Relaxed structures: HfGaAl2

In HfGaAl2, a fraction x of the Hf atoms was replaced by Zr. Every composition used one cell of 12 atoms with 3 of these sites, and the atoms and the lattice relaxed.

HfGaAl2 (Fmmm), relaxed in PBEsol (our DFT code):
{"group": "Fmmm", "cell": {"a": 5.475, "b": 5.48, "c": 8.982}, "sites": [["Al", "8f", 0.25, 0.25, 0.25], ["Ga", "4b", 0, 0, 0.5], ["Hf", "4a", 0, 0, 0]]}

HfGaAl2 (Fmmm), relaxed in MS-PBEl (VASP):
{"group": "Fmmm", "cell": {"a": 5.501, "b": 5.509, "c": 9.048}, "sites": [["Al", "8f", 0.25, 0.25, 0.25], ["Ga", "4b", 0, 0, 0.5], ["Hf", "4a", 0, 0, 0]]}

HfGaAl2 (Fmmm), relaxed in HISS (our DFT code):
{"group": "Fmmm", "cell": {"a": 5.488, "b": 5.495, "c": 9.03}, "sites": [["Al", "8f", 0.25, 0.25, 0.25], ["Ga", "4b", 0, 0, 0.5], ["Hf", "4a", 0, 0, 0]]}

HfGaAl2 (Fmmm), relaxed in HSE06 (our DFT code):
{"group": "Fmmm", "cell": {"a": 5.507, "b": 5.514, "c": 9.053}, "sites": [["Al", "8f", 0.25, 0.25, 0.25], ["Ga", "4b", 0, 0, 0.5], ["Hf", "4a", 0, 0, 0]]}

Hf2ZrGa3Al6 (Fmmm), relaxed in PBEsol (our DFT code):
{"group": "Fmmm", "cell": {"a": 5.485, "b": 9.012, "c": 16.471}, "sites": [["Al", "8f", 0.25, 0.25, 0.25], ["Al", "16j", 0.25, 0.25, 0.0836], ["Ga", "4b", 0, 0, 0.5], ["Ga", "8i", 0, 0, 0.1669], ["Hf", "8i", 0, 0, 0.3333], ["Zr", "4a", 0, 0, 0]]}

Hf2ZrGa3Al6 (Fmmm), relaxed in MS-PBEl (VASP):
{"group": "Fmmm", "cell": {"a": 5.514, "b": 9.086, "c": 16.563}, "sites": [["Al", "8f", 0.25, 0.25, 0.25], ["Al", "16j", 0.25, 0.25, 0.0837], ["Ga", "4b", 0, 0, 0.5], ["Ga", "8i", 0, 0, 0.1684], ["Hf", "8i", 0, 0, 0.3338], ["Zr", "4a", 0, 0, 0]]}

Hf2ZrGa3Al6 (Fmmm), relaxed in HISS (our DFT code):
{"group": "Fmmm", "cell": {"a": 5.497, "b": 9.06, "c": 16.51}, "sites": [["Al", "8f", 0.25, 0.25, 0.25], ["Al", "16j", 0.25, 0.25, 0.0835], ["Ga", "4b", 0, 0, 0.5], ["Ga", "8i", 0, 0, 0.1668], ["Hf", "8i", 0, 0, 0.3332], ["Zr", "4a", 0, 0, 0]]}

Hf2ZrGa3Al6 (Fmmm), relaxed in HSE06 (our DFT code):
{"group": "Fmmm", "cell": {"a": 5.515, "b": 9.081, "c": 16.564}, "sites": [["Al", "8f", 0.25, 0.25, 0.25], ["Al", "16j", 0.25, 0.25, 0.0835], ["Ga", "4b", 0, 0, 0.5], ["Ga", "8i", 0, 0, 0.1667], ["Hf", "8i", 0, 0, 0.3331], ["Zr", "4a", 0, 0, 0]]}

HfZr2Ga3Al6 (Fmmm), relaxed in PBEsol (our DFT code):
{"group": "Fmmm", "cell": {"a": 5.495, "b": 9.046, "c": 16.499}, "sites": [["Al", "8f", 0.25, 0.25, 0.25], ["Al", "16j", 0.25, 0.25, 0.0831], ["Ga", "4b", 0, 0, 0.5], ["Ga", "8i", 0, 0, 0.1664], ["Hf", "4a", 0, 0, 0], ["Zr", "8i", 0, 0, 0.3334]]}

HfZr2Ga3Al6 (Fmmm), relaxed in HISS (our DFT code):
{"group": "Fmmm", "cell": {"a": 5.506, "b": 9.091, "c": 16.536}, "sites": [["Al", "8f", 0.25, 0.25, 0.25], ["Al", "16j", 0.25, 0.25, 0.0831], ["Ga", "4b", 0, 0, 0.5], ["Ga", "8i", 0, 0, 0.1666], ["Hf", "4a", 0, 0, 0], ["Zr", "8i", 0, 0, 0.3335]]}

ZrGaAl2 (Fmmm), relaxed in r2SCAN (our DFT code):
{"group": "Fmmm", "cell": {"a": 5.528, "b": 5.534, "c": 9.129}, "sites": [["Al", "8f", 0.25, 0.25, 0.25], ["Ga", "4b", 0, 0, 0.5], ["Zr", "4a", 0, 0, 0]]}

ZrGaAl2 (Fmmm), relaxed in PBEsol (our DFT code):
{"group": "Fmmm", "cell": {"a": 5.505, "b": 5.509, "c": 9.081}, "sites": [["Al", "8f", 0.25, 0.25, 0.25], ["Ga", "4b", 0, 0, 0.5], ["Zr", "4a", 0, 0, 0]]}

ZrGaAl2 (Fmmm), relaxed in MS-PBEl (VASP):
{"group": "Fmmm", "cell": {"a": 5.54, "b": 5.551, "c": 9.17}, "sites": [["Al", "8f", 0.25, 0.25, 0.25], ["Ga", "4b", 0, 0, 0.5], ["Zr", "4a", 0, 0, 0]]}

ZrGaAl2 (Fmmm), relaxed in HISS (our DFT code):
{"group": "Fmmm", "cell": {"a": 5.516, "b": 5.521, "c": 9.122}, "sites": [["Al", "8f", 0.25, 0.25, 0.25], ["Ga", "4b", 0, 0, 0.5], ["Zr", "4a", 0, 0, 0]]}

ZrGaAl2 (Fmmm), relaxed in HSE06 (our DFT code):
{"group": "Fmmm", "cell": {"a": 5.53, "b": 5.536, "c": 9.14}, "sites": [["Al", "8f", 0.25, 0.25, 0.25], ["Ga", "4b", 0, 0, 0.5], ["Zr", "4a", 0, 0, 0]]}
